Computed properties of Zn2CdSb2P4 (P-42m)

This crystal was derived from Zn3Sb2P4 (P-43m; itself a randomly generated crystal) by replacing 33.3% of the Zn by Cd in an ordered pattern.

The geometry is from PBE (our DFT code, 420 eV cutoff) under symmetry constraints. Values from the machine-learned potential SevenNet-0, r2SCAN (our DFT code) and RPBE (VASP) follow a separate relaxation.

Computing times, on virtual CPUs of a shared Intel Xeon (Granite Rapids) server
Method | k-points | One run
PBE (our DFT code) | 5×5×5 | 84 s on 1 CPU
r2SCAN (our DFT code) | 5×5×5 | 44 s on 1 CPU
SevenNet-0 | n/a | under 1 s on 1 CPU
One run is the wall time to compute the 9-atom cell from scratch, at fixed geometry with those k-points, plus any analysis of its bands, orbitals and charges, which differs between methods.

The density of states is a broadened average over interpolated bands, and can be 20% or more from the value at the Fermi level itself. The formation energy's elemental references include orthorhombic P.

The crystal is tetragonal (P-42m). Its primitive cell in extended XYZ format, in Å:
9
Lattice="6.0178 0 0 0 6.2261 0 0 0 6.0178" pbc="T T T"
P 1.54 1.433 1.54
P 4.478 4.793 1.54
P 4.478 1.433 4.478
P 1.54 4.793 4.478
Cd 0 3.113 0
Zn 3.009 0 0
Zn 0 0 3.009
Sb 0 0 0
Sb 3.009 3.113 3.009

At 0 K, PBE finds no imaginary vibration at the zone centre, though SevenNet-0 finds it unstable, with imaginary vibration at the zone centre (down to 77i cm⁻¹). In PBE it is unstable against its elements.

Property | Method and value
Formation energy (eV/atom) | PBE gives 0.165, SevenNet-0 gives 0.150, r2SCAN gives 0.174, RPBE gives 0.160
Volume per atom (Å³) | PBE gives 25.05, SevenNet-0 gives 24.34, r2SCAN gives 24.43, RPBE gives 25.84
Bulk modulus (GPa) | PBE gives 53, r2SCAN gives 58
Density of states within 0.4 eV of E_F (states/eV per atom) | PBE gives 0.21, r2SCAN gives 0.20, RPBE gives 0.21
Shear modulus (GPa) | PBE gives 10, r2SCAN gives 8

It has no band gap in PBE, and the states at the Fermi level are mainly Sb p and P p.